Relaxed surfaces of Rh3In6Te (Fmm2)

Miller indices refer to the conventional cell with roughly a = 13.3 Å, b = 13.3 Å, c = 9.4 Å. A slab's termination, or an adsorbate's site, needn't be the most stable one. Unless it was free, the lattice is the bulk crystal's, which may come from another functional.

A (100) slab (24 In, 12 Rh and 4 Te atoms), relaxed in r2SCAN:
40
Lattice="8.1459 0 0 -2.6916 7.6883 0 0 0 27.6905" pbc="T T F"
In 1.414 7.499 7.475
Te 1.675 2.519 8.194
Rh 4.311 2.309 8.328
Rh 0.894 5.063 8.298
In 3.596 5.009 8.371
In 6.638 1.111 8.961
In -1.304 6.5 8.95
Rh 0.803 1.158 10.454
In 5.224 3.704 10.503
In -0.083 3.812 10.482
Rh 4.579 6.466 10.455
In 3.537 1.165 10.565
In 1.835 6.16 10.596
In 6.669 0.848 12.143
In -1.387 6.58 12.135
Te 1.763 2.523 12.612
In 3.609 5.017 12.633
Rh 4.424 2.395 12.868
Rh 0.808 4.98 12.871
In 6.686 3.683 13.828
In 1.267 7.527 13.862
Rh 6.226 1.136 14.82
Rh -0.995 6.239 14.822
In 0.881 1.173 15.058
Te 4.491 6.367 15.078
In 1.25 4.692 15.548
In 4.032 2.736 15.556
In 7.254 2.316 17.094
In 6.264 5.01 17.125
Rh 1.852 2.621 17.235
Rh 3.53 5.002 17.237
In -0.195 7.548 17.187
In 2.644 7.656 17.208
In 4.115 2.656 18.74
In 1.219 4.955 18.73
In 0.869 1.165 19.32
Rh 6.313 1.219 19.392
Rh -1.107 6.153 19.363
Te 4.402 6.363 19.496
In 6.832 3.655 20.216

A (100) slab (24 In, 12 Rh and 4 Te atoms), relaxed in r2SCAN with the first 14 atoms held:
40
Lattice="8.1459 0 0 -2.6916 7.6883 0 0 0 26.7192" pbc="T T F"
In 4.041 2.74 12.126
In 1.251 4.72 12.126
In 0.854 1.204 12.64
Te 4.519 6.37 12.613
Rh 6.222 1.137 12.874
Rh -0.983 6.248 12.874
In 6.69 3.689 13.845
In 1.271 7.533 13.845
Rh 4.436 2.404 14.817
Rh 0.803 4.981 14.817
Te 1.792 2.526 15.078
In 3.582 5.049 15.051
In 6.67 0.876 15.564
In -1.378 6.584 15.564
In 3.866 0.027 7.466
In -1.252 3.658 7.466
Rh 6.192 1.204 8.208
Rh -0.91 6.242 8.208
Te 4.518 6.369 8.18
In 0.868 1.224 8.276
In 4.142 2.778 8.989
In 1.253 4.827 8.989
Rh 3.581 5.048 10.435
Rh 1.857 2.618 10.46
In 6.347 5.037 10.499
In 2.657 7.655 10.499
In 7.242 2.305 10.557
In -0.218 7.597 10.557
In 3.548 1.16 17.142
In -0.078 3.732 17.142
Rh 0.798 1.125 17.189
In 5.222 3.728 17.155
In 1.793 6.16 17.155
Rh 4.581 6.458 17.272
In 6.577 1.067 18.745
In -1.166 6.56 18.745
Rh 4.305 2.411 19.299
Rh 0.854 4.86 19.299
In 3.538 4.988 19.262
Te 1.692 2.385 19.507

A (011) slab (36 In, 18 Rh and 6 Te atoms), relaxed in r2SCAN with the first 20 atoms held:
60
Lattice="8.1459 0 0 0 13.3505 0 0 0 24.9236" pbc="T T F"
In 2.456 0 11.049
In 3.963 3.338 11.014
In 3.963 10.013 11.014
In 5.291 0 11.154
In 6.67 5.056 12.045
In 6.67 8.294 12.045
Rh 6.222 2.366 12.306
Rh 0.83 6.675 12.339
In 3.656 6.675 12.314
Rh 6.222 10.984 12.306
In 0.854 2.132 12.374
In 0.854 11.218 12.374
In 7.221 0 13.447
Rh 4.436 4.309 13.573
Rh 4.436 9.042 13.573
Te 1.792 4.57 13.695
Te 1.792 8.78 13.695
Rh 1.853 0 13.781
In 4.041 1.619 13.909
In 4.041 11.732 13.909
In 1.168 3.727 7.292
In 0.079 6.675 7.314
In 3.028 6.675 7.268
In 1.168 9.624 7.292
In 4.111 1.697 8.242
In 4.111 11.653 8.242
In 6.184 4.567 8.279
In 6.184 8.784 8.279
In 0.903 0 8.42
Rh 3.518 4.335 8.535
Rh 3.518 9.016 8.535
Rh 6.154 0 8.678
Rh 1.732 2.348 9.703
In 4.606 6.675 9.681
Rh 1.732 11.002 9.703
Te 7.212 2.168 9.797
Te 7.212 11.182 9.797
Rh 7.313 6.675 9.885
In 1.358 5.068 10.137
In 1.358 8.283 10.137
In 6.689 3.34 14.779
In 6.689 10.011 14.779
In 5.064 6.675 14.888
In 7.954 6.675 14.924
Rh 3.558 0 16.083
In 1.343 1.667 16.059
Rh 0.79 4.381 16.1
Rh 0.79 8.97 16.1
In 1.343 11.684 16.059
In 6.536 0 16.336
In 3.615 4.321 16.35
In 3.615 9.03 16.35
Rh 7.114 2.465 17.137
Rh 7.114 10.886 17.137
In 1.841 6.675 17.162
Rh 4.535 6.675 17.456
In 6.714 5.072 17.642
In 6.714 8.279 17.642
Te 4.603 1.908 17.676
Te 4.603 11.443 17.676

A (111) slab (24 In, 12 Rh and 4 Te atoms), relaxed in r2SCAN with the first 16 atoms held:
40
Lattice="8.1459 0 0 -2.7271 7.703 0 0 0 26.0962" pbc="T T F"
In 4.041 0.035 10.548
In 6.67 3.945 10.648
Rh 4.436 2.534 11.599
Rh 0.83 5.201 11.711
In 3.656 5.213 11.689
Te 1.792 2.7 11.835
In 6.69 1.051 12.228
In -1.476 6.751 12.264
Rh 0.803 1.248 13.832
In 5.183 3.926 13.924
Te 1.792 6.348 13.936
In 3.582 1.417 14.008
In -0.128 3.874 14.015
Rh 4.436 6.636 13.961
In 6.768 1.096 15.595
In -1.456 6.836 15.56
In 2.839 7.557 6.98
Te 7.293 2.327 7.075
In 2.696 0.275 7.422
Rh 3.417 5.003 7.415
Rh 1.731 2.782 7.496
In 6.078 5.07 7.463
In 4.009 2.89 8.875
In 1.21 4.951 8.914
In 4.397 6.626 9.362
In 0.784 1.281 9.494
Rh 6.224 1.507 9.502
Rh -0.917 6.436 9.558
In 1.817 2.738 16.011
In 3.653 5.217 16.246
Rh 0.813 5.321 16.159
Rh 4.556 2.603 16.256
In 6.76 3.86 17.327
In 3.959 0.072 17.358
Rh -0.976 6.41 18.121
Rh 6.244 1.307 18.167
In 0.847 1.31 18.486
In 1.242 4.751 18.808
Te 4.566 6.609 18.766
In 3.939 2.81 18.889

A (311) slab (36 In, 18 Rh and 6 Te atoms), relaxed in r2SCAN with the first 24 atoms held:
60
Lattice="8.1459 0 0 -0.0355 13.325 0 0 0 25.9469" pbc="T T F"
In 2.456 0.104 11.021
In 3.943 3.38 10.995
In 5.291 0.013 11.074
In 4.006 10.142 11.053
In 1.236 5.133 11.967
In 1.216 8.429 12.045
Te 7.21 2.196 12.243
Rh 7.127 6.732 12.163
In 7.186 11.353 12.223
Rh 1.709 2.432 12.408
Rh 1.817 11.065 12.39
Te 4.483 6.758 12.451
In 0.854 0.026 13.53
Rh 3.495 4.502 13.454
Rh 3.521 8.986 13.593
In 6.348 9.008 13.581
Rh 6.222 0.202 13.699
In 6.273 4.56 13.691
In 3.963 1.806 13.893
In 4.006 11.764 13.855
In 1.216 10.051 14.847
In 1.314 3.488 14.905
In 2.564 6.684 14.925
In 7.875 6.775 14.873
In 6.977 3.774 7.369
In 5.193 6.819 7.449
In 1.78 4.795 8.22
Te 1.746 8.69 8.171
In 3.81 1.804 8.261
In 3.813 11.761 8.267
Te 7.197 0.041 8.507
Rh 1.725 0.083 8.484
Rh 4.549 4.441 8.565
Rh 4.341 9.065 8.68
Rh 6.155 11.17 9.627
Rh 6.199 2.295 9.748
In 0.863 2.377 9.701
In 3.427 6.717 9.769
In 0.82 11.064 9.753
Rh 0.746 6.856 9.873
In 6.719 8.502 9.864
In 6.703 5.13 10.073
In 6.664 1.753 15.856
Rh 4.438 0.096 15.991
In 4.493 4.59 16.118
In 6.578 11.789 16.05
Te 1.773 0.152 16.219
Te 4.525 8.895 16.165
Rh 7.174 9.086 16.226
Rh 7.281 4.442 16.276
Rh 0.795 11.153 17.221
Rh 0.828 2.335 17.343
In 6.295 6.716 17.413
Rh 3.461 6.812 17.379
In 3.457 11.419 17.607
In 3.622 2.113 17.745
In 1.542 4.976 17.738
In 1.292 8.465 17.693
In 6.59 3.038 18.602
In 0.056 13.307 18.739

A (131) slab (36 In, 18 Rh and 6 Te atoms), relaxed in r2SCAN with the first 20 atoms held:
60
Lattice="8.1715 0 0 -0.0159 13.3251 0 0 0 24.9841" pbc="T T F"
In 6.93 3.368 11.009
Te 5.371 6.742 11.042
In 0.125 6.67 11.083
In 6.84 10.13 11.066
In 1.403 1.749 11.94
In 1.461 11.778 11.977
Rh 3.627 0.18 12.248
In 6.397 13.322 12.246
In 3.608 4.538 12.31
Rh 0.893 9.075 12.269
Rh 0.872 4.383 12.399
In 3.679 8.985 12.428
In 1.955 6.746 13.43
Rh 7.344 2.297 13.599
Rh 4.759 6.709 13.63
Rh 7.478 11.139 13.609
Te 4.666 2.172 13.67
In 4.674 11.33 13.677
In 6.914 8.441 13.897
In 6.93 5.074 13.975
Te 2.544 0.004 7.11
In 4.14 10.282 7.249
In 4.022 3.162 7.324
In 5.626 0.072 7.413
In 0.879 2.294 8.152
In 7.123 5.024 8.235
In 3.692 6.695 8.343
In 6.939 8.447 8.266
In 0.778 11.255 8.256
Rh 6.341 2.411 8.52
Rh 0.873 6.83 8.588
Rh 6.326 11.096 8.599
In 7.524 0.163 9.658
Rh 2.062 0.079 9.762
Rh 4.765 4.491 9.774
In 1.967 4.57 9.761
Te 1.956 8.924 9.785
Rh 4.639 9.007 9.806
In 4.178 1.793 10.116
In 4.193 11.767 10.163
In 1.485 10.03 14.747
In 1.428 3.38 14.8
In 2.772 13.296 14.846
Te 8.033 0.059 14.859
In 4.303 5.037 16.05
Rh 6.36 6.826 15.98
In 4.174 8.415 15.957
Rh 3.609 2.269 16.073
Rh 3.601 11.086 16.185
In 6.369 10.962 16.283
In 1.49 6.702 16.44
In 6.336 2.349 16.457
Rh 1.813 9.18 17.137
Rh 1.971 4.221 17.176
In 4.638 13.32 17.231
Rh 7.425 0 17.323
In 7.561 4.843 17.324
Te 7.477 8.575 17.611
In 1.399 1.651 17.678
In 1.399 11.759 17.718

A (101) slab (36 In, 18 Rh and 6 Te atoms), relaxed in r2SCAN with the first 20 atoms held:
60
Lattice="8.1715 0 0 0 13.2876 0 0 0 24.9978" pbc="T T F"
In 6.93 3.322 11.02
In 6.93 9.966 11.02
Te 5.386 0 11.069
In 0.141 0 11.152
In 4.138 4.933 11.995
In 4.138 8.354 11.995
In 1.971 2.072 12.256
Rh 1.907 6.644 12.347
In 1.971 11.215 12.256
Rh 4.775 2.227 12.388
Rh 4.775 11.061 12.388
Te 7.4 6.644 12.491
Rh 6.362 4.417 13.509
Rh 6.362 8.871 13.509
In 3.624 0 13.612
In 0.976 4.324 13.666
In 0.976 8.964 13.666
Rh 0.888 0 13.791
In 6.946 1.71 13.978
In 6.946 11.577 13.978
Te 7.749 6.644 7.091
In 1.693 3.646 7.362
In 2.551 6.644 7.374
In 1.693 9.642 7.362
In 6.679 1.767 8.24
In 6.679 11.521 8.24
In 4.763 4.576 8.366
In 4.763 8.712 8.366
Te 1.937 0 8.51
Rh 4.648 0 8.64
Rh 7.494 4.442 8.592
Rh 7.494 8.846 8.592
Rh 0.872 2.216 9.623
Rh 0.872 11.071 9.623
In 3.639 2.307 9.783
In 6.359 6.644 9.787
In 3.639 10.981 9.783
Rh 3.623 6.644 9.891
In 1.472 4.945 10.221
In 1.472 8.342 10.221
In 4.162 3.299 14.783
In 4.162 9.989 14.783
Te 2.671 6.644 14.902
In 5.607 6.644 14.958
Rh 7.277 0 16.068
In 1.266 1.72 16.112
In 1.266 11.567 16.112
Rh 2.056 4.434 16.167
In 7.462 4.507 16.175
In 7.462 8.78 16.175
Rh 2.056 8.854 16.167
Te 4.497 0 16.449
Rh 3.683 2.376 17.157
Rh 3.683 10.911 17.157
In 6.363 2.101 17.499
In 0.984 6.644 17.495
Rh 6.38 6.644 17.488
In 6.363 11.186 17.499
In 4.325 4.933 17.7
In 4.325 8.355 17.7

A (010) slab (24 In, 12 Rh and 4 Te atoms), relaxed in r2SCAN:
40
Lattice="8.1715 0 0 -2.7344 7.7004 0 0 0 27.6276" pbc="T T F"
In -1.395 4.014 7.431
In 1.031 1.397 8
Rh 6.487 1.557 8.395
Rh -0.865 6.386 8.407
In 4.649 6.619 8.439
In 4.163 2.859 8.866
In 1.37 4.972 8.909
Rh 3.584 5.085 10.446
In 5.553 0.05 10.477
Te 2.641 0.116 10.452
Te -0.696 2.533 10.542
Rh 1.937 2.702 10.517
In 6.303 5.21 10.611
In 4.134 3.036 12.219
In 1.496 4.917 12.223
In 4.663 6.666 12.57
Rh 6.369 1.526 12.714
Rh -0.677 6.511 12.711
In 1.004 1.356 12.833
In 4.216 0.168 13.803
In -1.237 4.018 13.825
In 3.722 5.207 14.794
Rh 4.776 2.66 14.916
Rh 0.916 5.376 14.913
In 1.945 2.816 15.058
In 6.949 1.066 15.405
In -1.319 6.886 15.408
In 3.584 1.36 17.017
Te 2.022 6.383 17.086
Rh 4.656 6.552 17.111
Rh 0.866 1.235 17.181
In 0.1 3.9 17.151
Te 5.359 3.966 17.176
In 6.823 1.122 18.719
In -1.29 6.709 18.761
Rh 4.588 2.536 19.22
In 1.931 2.769 19.189
Rh 1.034 5.408 19.233
In 3.749 5.248 19.628
In 4.058 0.164 20.197

A (331) slab (48 In, 24 Rh and 8 Te atoms), relaxed in r2SCAN with the first 31 atoms held:
80
Lattice="9.418 0 0 -4.6868 14.9032 0 0 0 26.1934" pbc="T T F"
Rh 6.214 3.124 10.979
Rh 4.669 8.086 10.962
Rh 3.293 3.181 11.151
Rh 0.151 13.122 11.168
In 4.753 0.92 11.809
In -0.015 8.324 11.824
Te 1.536 4.979 12.022
In -3.006 9.995 12.017
Rh -4.642 14.841 12.136
In -1.592 5.074 12.158
Te 3.284 10 12.183
In -2.288 13.518 12.502
In 2.422 13.562 12.636
In 8.001 2.185 12.936
In 1.556 2.05 13.018
In 3.265 7.059 13.142
In 6.238 7.216 13.127
Rh 4.776 12.047 13.066
In 4.835 3.853 13.314
In 0.067 11.352 13.298
Rh -0.017 14.046 13.941
Rh 1.527 9.083 13.957
Rh 0.151 4.179 14.147
Rh -1.394 9.141 14.13
In 0.067 6.88 14.787
In 4.716 14.284 14.803
In 6.412 1.051 14.995
Te -3.15 10.939 15.001
Rh 4.776 5.897 15.114
In 3.139 11.034 15.137
Te 3.284 1.057 15.161
In 0.054 6.68 7.349
In 1.872 10.048 7.349
In -1.528 10.249 7.303
In 4.871 14.408 7.642
Rh -3.217 12.079 8.174
Rh -0.043 2.117 8.304
Rh 3.383 12.061 8.289
Rh 4.744 7.198 8.453
In 4.822 9.816 8.573
In -1.451 13.98 8.809
In 4.586 2.08 8.889
In 1.727 4.099 8.948
Te 1.512 13.827 8.875
Te 7.89 4.118 9.102
Rh 0.058 8.919 9.053
In 2.349 7.509 9.574
In -2.31 7.6 9.606
In 1.557 11.051 10.098
In -1.413 11.217 10.058
In 7.85 1.058 10.189
In 1.559 1.215 10.181
Rh -0.003 6.145 10.172
In 4.771 5.344 10.339
In 4.828 12.748 10.413
In 7.109 4.515 15.583
In 2.408 4.561 15.583
Rh 4.77 3.115 16.015
In 3.364 8.129 15.956
In -1.41 12.983 16.023
In 1.529 13.162 16.025
In 6.392 7.934 16.157
In 0.17 9.829 16.199
In 0.046 2.396 16.445
Rh 0.019 5.134 16.781
Rh 1.545 0.072 16.932
Rh 8.034 0.131 17.049
Rh 4.868 10.181 17.103
In 4.399 5.296 17.825
In 4.783 12.806 17.768
Te 6.225 1.876 18.007
Rh 0.11 11.844 18.047
In 3.053 2.107 18.125
In 1.682 6.807 18.154
Te -1.322 6.792 18.322
In 2.496 10.314 18.406
In -2.2 10.407 18.444
Rh 0.146 8.991 18.629
In -1.516 13.84 18.816
In 1.766 13.758 18.912
